Relaxed surfaces of Mg5Hg3 (P63/mcm)

Miller indices refer to the conventional cell with roughly a = 8.2 Å, c = 5.9 Å. A slab's termination, or an adsorbate's site, needn't be the most stable one. Unless it was free, the lattice is the bulk crystal's, which may come from another functional.

A (10-12) slab (24 Hg and 40 Mg atoms), relaxed in r2SCAN:
64
Lattice="8.2186 0 0 0 15.4085 0 0 0 24.5936" pbc="T T F"
Hg 1.549 5.48 7.426
Hg 2.56 13.185 7.426
Mg 4.174 0.061 7.667
Mg 8.154 7.765 7.667
Mg 7.289 4.377 8.001
Mg 5.039 12.081 8.001
Hg 4.967 2.769 8.077
Hg 7.361 10.473 8.077
Mg 2.055 2.896 8.452
Mg 4.196 5.486 8.493
Mg 2.054 10.6 8.452
Mg 8.132 13.19 8.493
Hg 1.571 0.186 9.046
Hg 2.538 7.891 9.046
Mg 7.194 1.293 9.091
Mg 5.134 8.997 9.091
Hg 6.592 6.555 9.761
Hg 5.736 14.26 9.761
Mg 4.03 1.178 10.474
Mg 0.999 5.665 10.499
Mg 0.079 8.882 10.474
Mg 3.111 13.369 10.499
Hg 3.209 3.965 10.951
Mg 6.108 4.015 11.015
Hg 0.901 11.669 10.951
Mg 6.219 11.719 11.015
Mg 4.093 6.729 11.309
Mg 0.017 14.433 11.309
Mg 1.037 2.267 11.631
Mg 3.072 9.971 11.631
Hg 6.569 1.386 11.953
Hg 5.759 9.09 11.953
Hg 1.65 7.645 12.64
Hg 2.459 15.349 12.64
Mg 7.182 6.764 12.963
Mg 5.146 14.468 12.963
Mg 4.126 2.302 13.285
Mg 8.202 10.006 13.285
Mg 2.11 5.016 13.578
Hg 5.01 5.065 13.643
Mg 1.999 12.72 13.578
Hg 7.318 12.77 13.643
Mg 8.139 0.149 14.119
Mg 7.22 3.366 14.094
Mg 4.189 7.853 14.119
Mg 5.108 11.07 14.094
Hg 1.626 2.475 14.833
Hg 2.483 10.179 14.833
Mg 3.085 0.034 15.503
Hg 5.68 1.14 15.547
Mg 1.025 7.738 15.503
Hg 6.648 8.844 15.547
Mg 4.023 3.545 16.1
Mg 6.164 6.135 16.141
Mg 0.087 11.249 16.1
Mg 6.164 13.839 16.141
Hg 3.252 6.262 16.517
Hg 0.858 13.966 16.517
Mg 0.93 4.654 16.593
Mg 3.179 12.358 16.593
Mg 0.065 1.266 16.927
Mg 4.044 8.97 16.927
Hg 6.67 3.55 17.168
Hg 5.658 11.255 17.168

A (0001) slab (12 Hg and 20 Mg atoms), relaxed in r2SCAN with the first 16 atoms held:
32
Lattice="8.2186 0 0 -4.1093 7.1175 0 0 0 24.6416" pbc="T T F"
Mg 2.124 0 10.109
Hg 5.051 0 10.109
Mg -1.062 1.839 10.109
Hg 1.584 2.743 10.109
Hg -2.525 4.374 10.109
Mg 3.047 5.278 10.109
Mg 4.109 2.372 11.584
Mg 0 4.745 11.584
Hg 3.168 0 13.058
Mg 6.095 0 13.058
Mg 1.062 1.839 13.058
Hg -1.584 2.743 13.058
Hg 2.525 4.374 13.058
Mg -3.047 5.278 13.058
Mg 4.109 2.372 14.533
Mg 0 4.745 14.533
Hg 3.26 0 7.069
Hg -1.63 2.823 7.069
Hg 2.48 4.295 7.069
Mg 6.203 0 7.428
Mg 1.008 1.746 7.428
Mg -3.102 5.372 7.428
Mg 4.109 2.372 8.465
Mg 0 4.745 8.465
Mg 2.084 0 15.819
Mg -1.042 1.805 15.819
Mg 3.067 5.313 15.819
Hg 5 0 16.212
Hg 1.609 2.788 16.212
Hg -2.5 4.33 16.212
Mg 4.109 2.372 17.476
Mg 0 4.745 17.476

A (11-22) slab (30 Hg and 50 Mg atoms), relaxed in r2SCAN:
80
Lattice="10.1159 0 0 0 14.235 0 0 0 25.2017" pbc="T T F"
Hg 7.08 0 7.422
Hg 6.242 4.349 7.469
Hg 6.242 9.886 7.469
Mg 1.833 1.824 7.56
Mg 8.434 2.51 7.64
Mg 8.434 11.725 7.64
Mg 1.833 12.411 7.56
Mg 3.335 4.739 7.735
Mg 3.335 9.496 7.735
Hg 0.529 4.353 7.863
Hg 0.529 9.882 7.863
Mg 5.992 7.117 7.998
Mg 0.911 7.117 8.243
Hg 9.968 0 8.251
Mg 5.262 1.782 8.552
Mg 5.262 12.453 8.552
Hg 3.511 7.117 9.404
Mg 8.543 5.282 9.553
Mg 8.543 8.953 9.553
Hg 3.052 2.773 9.946
Hg 3.052 11.462 9.946
Mg 0.08 2.362 10.148
Mg 0.08 11.873 10.148
Mg 5.117 4.765 10.226
Mg 5.117 9.47 10.226
Mg 2.659 0 10.287
Mg 7.781 0 10.411
Hg 7.318 2.78 10.464
Hg 7.318 11.455 10.464
Hg 6.776 7.117 10.796
Mg 1.884 5.287 10.853
Mg 1.884 8.948 10.853
Hg 0.246 0 11.911
Mg 5.166 1.832 12.044
Mg 5.166 12.403 12.044
Hg 9.766 4.366 12.264
Hg 9.766 9.869 12.264
Mg 1.82 2.385 12.601
Mg 6.878 4.79 12.601
Mg 4.416 7.117 12.575
Mg 9.339 7.117 12.627
Mg 6.878 9.445 12.601
Mg 1.82 11.85 12.601
Hg 3.989 4.366 12.937
Hg 3.989 9.869 12.937
Mg 8.589 1.832 13.158
Mg 8.589 12.403 13.158
Hg 3.393 0 13.291
Mg 1.756 5.287 14.348
Mg 1.756 8.948 14.348
Hg 6.98 7.117 14.406
Hg 6.437 2.78 14.738
Hg 6.437 11.455 14.738
Mg 5.974 0 14.79
Mg 0.98 0 14.915
Mg 8.638 4.765 14.976
Mg 8.638 9.47 14.976
Mg 3.559 2.362 15.054
Mg 3.559 11.873 15.054
Hg 0.587 2.773 15.256
Hg 0.587 11.462 15.256
Mg 5.213 5.282 15.649
Mg 5.213 8.953 15.649
Hg 0.129 7.117 15.797
Mg 8.493 1.782 16.65
Mg 8.493 12.453 16.65
Hg 3.787 0 16.95
Mg 2.728 7.117 16.959
Mg 7.764 7.117 17.204
Hg 3.11 4.353 17.338
Hg 3.11 9.882 17.338
Mg 0.305 4.739 17.467
Mg 0.305 9.496 17.467
Mg 1.806 1.824 17.642
Mg 5.322 2.51 17.562
Mg 5.322 11.725 17.562
Mg 1.806 12.411 17.642
Hg 7.513 4.349 17.733
Hg 7.513 9.886 17.733
Hg 6.676 0 17.779

A (10-11) slab (18 Hg and 30 Mg atoms), relaxed in r2SCAN:
48
Lattice="8.2186 0 0 4.1093 9.2437 0 0 0 28.0206" pbc="T T F"
Hg 1.854 1.945 7.52
Mg 9.081 8.102 7.934
Mg 12.145 9.183 7.883
Hg 3.255 6.496 8.129
Mg 3.99 3.727 8.535
Mg 6.185 6.906 8.576
Hg 5.753 1.472 8.769
Mg 9.255 5.386 9.608
Mg 3.226 0.664 9.852
Hg 6.595 4.408 9.871
Mg 8.285 2.03 10.094
Hg 5.01 8.555 10.645
Mg 10.308 8.649 10.814
Mg 4.146 5.727 10.902
Hg 2.497 3.276 11.044
Mg 5.164 2.59 11.742
Mg 7.178 7.142 11.838
Mg 8.19 3.916 12.417
Hg 9.837 6.358 12.356
Mg 2.027 1.152 12.91
Hg 7.309 1.16 12.894
Mg 4.109 7.583 13.265
Hg 5.709 5.109 13.361
Mg 3.058 4.356 13.939
Mg 9.269 8.98 14.082
Hg 6.619 8.227 14.66
Mg 8.219 5.753 14.756
Mg 6.192 2.941 15.111
Hg 9.129 2.932 15.127
Mg 8.247 0.176 15.604
Hg 10.709 6.978 15.665
Mg 5.15 6.194 16.183
Mg 3.055 1.503 16.279
Hg 5.722 0.817 16.976
Mg 8.182 7.609 17.119
Mg 10.239 4.688 17.207
Hg 7.318 4.781 17.376
Mg 8.152 2.063 17.926
Hg 5.733 8.929 18.149
Mg 4.993 3.428 18.169
Mg 11.291 7.95 18.413
Hg 2.466 2.62 19.251
Mg 6.143 6.43 19.445
Mg 4.229 0.366 19.486
Hg 9.073 6.84 19.891
Mg 8.402 4.154 20.138
Mg 3.246 5.234 20.086
Hg 6.364 2.148 20.501
